Relaxed structures from a DFT study of anatase TiO2 with 2 La for Ti and 2 interstitial H in 8 formula units; lowest arrangement found, stress-free

They can include metastable forms, forms that only their symmetry keeps from distorting, and reference structures, such as a clean host or a free molecule. Many lattices were held, and may come from another functional. Learned potentials proposed many of the starting structures, and made any amorphous part.

A crystal, started in the anatase structure (2 H, 2 La, 16 O and 6 Ti atoms), loosely relaxed in PBEsol with the lattice free:
26
Lattice="3.8185 3.5794 0.36 4.0951 -3.8555 0.4014 -0.9522 0.0493 -10.8275" pbc="T T T"
Ti -0.623 0.056 -10.702
Ti 3.019 -0.053 -10.338
H 5.119 -1.483 -10.141
O 3.039 -1.976 -9.966
O 3.256 1.75 -9.857
O 3.319 -3.802 -8.26
O 2.79 -0.106 -8.248
Ti 2.945 -2.006 -7.85
Ti 3.063 1.725 -7.849
H 5.04 -0.708 -7.573
O 4.937 -1.681 -7.437
O 4.837 1.441 -7.402
O 2.715 -2.205 -6.029
O 2.86 1.963 -6.017
Ti 4.634 1.634 -5.293
La 4.727 -2.072 -4.774
O 1.073 -0.475 -4.66
O 4.206 0.191 -4.336
O 2.016 2.134 -3.099
O 2.968 -2.406 -2.984
La 2.453 -0.139 -2.583
Ti 6.357 -0.287 -1.677
O 0.217 -0.235 -1.711
O 4.497 0.048 -1.272
O 2.193 0.13 -0.039
O 6.137 -0.56 0.543

A crystal, started in the anatase structure (2 H, 2 La, 16 O and 6 Ti atoms), loosely relaxed in PBEsol with the lattice free:
26
Lattice="4.1134 3.8729 -0.424 3.8204 -3.5805 -0.3576 0.9785 0.0809 -10.8151" pbc="T T T"
H 6.641 1.452 -11.198
Ti 5.052 3.896 -11.089
Ti 4.577 0.127 -11.031
O 4.817 2.057 -10.682
O 4.781 -1.688 -10.556
O 4.725 0.205 -8.993
H 6.807 -0.263 -8.664
O 1.119 0.032 -8.564
Ti 5.057 2.016 -8.583
Ti 4.699 -1.707 -8.533
O 6.938 -1.22 -8.463
O 2.91 -1.939 -8.141
O 5.349 1.771 -6.775
O 4.909 -1.511 -6.709
Ti 3.127 -1.81 -5.993
La 3.322 1.947 -5.506
O 7.677 0.628 -5.448
O 2.886 -0.333 -5.01
O 5.78 -1.305 -3.789
O 5.108 1.598 -3.74
La 1.525 0.008 -2.928
Ti 5.539 0.162 -2.784
O 7.425 0.389 -2.412
O 3.788 -0.175 -2.046
O 5.753 0.409 -0.576
O 1.759 -0.051 -0.389

A crystal, started in the anatase structure (LaTi3HO8), loosely relaxed in PBEsol with the lattice free:
{"group": "P-1", "cell": {"a": 5.238, "b": 5.653, "c": 10.83, "alpha": 82.73, "beta": 82.17, "gamma": 85.69}, "sites": [["H", "2i", 0.112, 0.9812, 0.8722], ["La", "2i", 0.0239, 0.7741, 0.3865], ["O", "2i", 0.0341, 0.8995, 0.1382], ["O", "2i", 0.1265, 0.3809, 0.0816], ["O", "2i", 0.2339, 0.8807, 0.5671], ["O", "2i", 0.2544, 0.4373, 0.714], ["O", "2i", 0.2676, 0.4124, 0.431], ["O", "2i", 0.3513, 0.0362, 0.2893], ["O", "2i", 0.3782, 0.7013, 0.8583], ["O", "2i", 0.4362, 0.1747, 0.9269], ["Ti", "2i", 0.1887, 0.4362, 0.8861], ["Ti", "2i", 0.348, 0.093, 0.1177], ["Ti", "2i", 0.457, 0.716, 0.66]]}

A crystal, started in the anatase structure (2 H, 2 La, 16 O and 6 Ti atoms), loosely relaxed in PBEsol with the lattice free:
26
Lattice="3.8737 4.1236 0.3966 3.5732 -3.8233 -0.3697 -0.0324 -0.9595 -10.8063" pbc="T T T"
O 3.72 -3.068 -10.862
O 3.537 0.855 -10.53
O 3.992 -1.385 -9.127
Ti 3.686 -3.282 -8.761
O 3.7 2.874 -8.715
La 3.831 0.642 -7.873
O 2.222 -3.03 -7.767
O 1.568 0.111 -7.446
O 4.164 -1.113 -6.082
O 3.5 2.033 -5.809
La 1.886 -1.638 -5.689
Ti 5.633 -1.539 -5.154
O 5.924 0.25 -4.449
O 1.754 0.396 -4.413
O 5.742 -1.736 -3.001
O 5.286 2.186 -2.713
Ti 5.636 0.186 -2.622
Ti 1.909 0.25 -2.589
O 3.589 -3.66 -2.534
H 4.322 2.272 -2.518
O 3.746 -0.074 -2.252
O 5.602 0.055 -0.575
O 1.886 -0.208 -0.539
Ti 3.791 -0.192 -0.139
H 2.613 1.971 0.101
Ti 3.924 4.054 0.263

A crystal, started in the anatase structure (2 H, 2 La, 16 O and 6 Ti atoms), loosely relaxed in PBEsol with the lattice free:
26
Lattice="3.7125 3.7629 -0.373 3.7674 -3.8172 -0.1843 0.686 0.2351 -11.025" pbc="T T T"
Ti 8.012 0.117 -11.405
O 6.133 -0.395 -11.152
Ti 4.277 0.208 -11.219
O 4.553 1.995 -10.784
O 4.03 -1.806 -10.651
H 6.18 -1.124 -10.444
O 4.355 0.149 -9.096
H 2.499 0.926 -9.108
O 2.519 1.899 -8.962
O 0.697 0.146 -8.809
Ti 4.325 -1.635 -8.712
Ti 4.5 2.122 -8.7
O 2.618 -1.802 -7.986
O 5.021 -1.571 -6.871
O 4.141 2.136 -6.829
La 2.889 -1.745 -5.606
Ti 2.707 2.125 -5.578
O 6.872 -0.073 -4.905
O 2.794 0.454 -4.867
O 4.887 -1.483 -4.149
O 5.223 1.827 -3.973
Ti 5.295 0.138 -3.318
La 1.428 0.258 -2.831
O 6.765 -0.021 -2.219
O 3.849 0.105 -2.066
O 1.674 0.048 -0.416

A crystal, started in the anatase structure (LaTi3HO8), relaxed in PBEsol with the lattice free:
{"group": "P-1", "cell": {"a": 5.252, "b": 5.643, "c": 10.87, "alpha": 81.86, "beta": 82.7, "gamma": 86.31}, "sites": [["H", "2i", 0.0902, 0.9945, 0.385], ["La", "2i", 0.4693, 0.72, 0.1118], ["O", "2i", 0.0485, 0.8832, 0.631], ["O", "2i", 0.1252, 0.3703, 0.5724], ["O", "2i", 0.1351, 0.4566, 0.2142], ["O", "2i", 0.2267, 0.085, 0.0677], ["O", "2i", 0.2637, 0.0567, 0.7864], ["O", "2i", 0.265, 0.6199, 0.931], ["O", "2i", 0.3884, 0.6848, 0.3511], ["O", "2i", 0.4191, 0.1624, 0.4183], ["Ti", "2i", 0.0395, 0.7932, 0.8394], ["Ti", "2i", 0.1681, 0.4323, 0.3836], ["Ti", "2i", 0.3678, 0.11, 0.616]]}

A crystal, started in the anatase structure (LaTi3HO8), relaxed in r2SCAN+rVV10 with the lattice free:
{"group": "P-1", "cell": {"a": 5.254, "b": 5.638, "c": 10.916, "alpha": 81.79, "beta": 82.72, "gamma": 86.34}, "sites": [["H", "2i", 0.087, 0.9917, 0.3866], ["La", "2i", 0.4696, 0.7196, 0.1123], ["O", "2i", 0.0483, 0.8854, 0.6282], ["O", "2i", 0.131, 0.3759, 0.572], ["O", "2i", 0.1338, 0.4556, 0.2153], ["O", "2i", 0.2257, 0.0859, 0.068], ["O", "2i", 0.2611, 0.0593, 0.7847], ["O", "2i", 0.2639, 0.6222, 0.9306], ["O", "2i", 0.3815, 0.6896, 0.3519], ["O", "2i", 0.4224, 0.1655, 0.4182], ["Ti", "2i", 0.0396, 0.7941, 0.8387], ["Ti", "2i", 0.167, 0.4312, 0.3842], ["Ti", "2i", 0.3691, 0.1115, 0.6152]]}

A crystal, started in the anatase structure (LaTi3HO8), relaxed in LDA with the lattice free:
{"group": "P-1", "cell": {"a": 5.199, "b": 5.575, "c": 10.804, "alpha": 81.8, "beta": 82.77, "gamma": 86.44}, "sites": [["H", "2i", 0.096, 0.9848, 0.3833], ["La", "2i", 0.4689, 0.7196, 0.1121], ["O", "2i", 0.0428, 0.8881, 0.6308], ["O", "2i", 0.1307, 0.3757, 0.5723], ["O", "2i", 0.1326, 0.4575, 0.2142], ["O", "2i", 0.2281, 0.0861, 0.0665], ["O", "2i", 0.2614, 0.0595, 0.786], ["O", "2i", 0.2658, 0.6217, 0.9317], ["O", "2i", 0.3799, 0.6919, 0.3512], ["O", "2i", 0.4234, 0.1666, 0.4186], ["Ti", "2i", 0.0391, 0.7943, 0.8397], ["Ti", "2i", 0.1665, 0.4296, 0.3838], ["Ti", "2i", 0.3678, 0.1107, 0.6156]]}
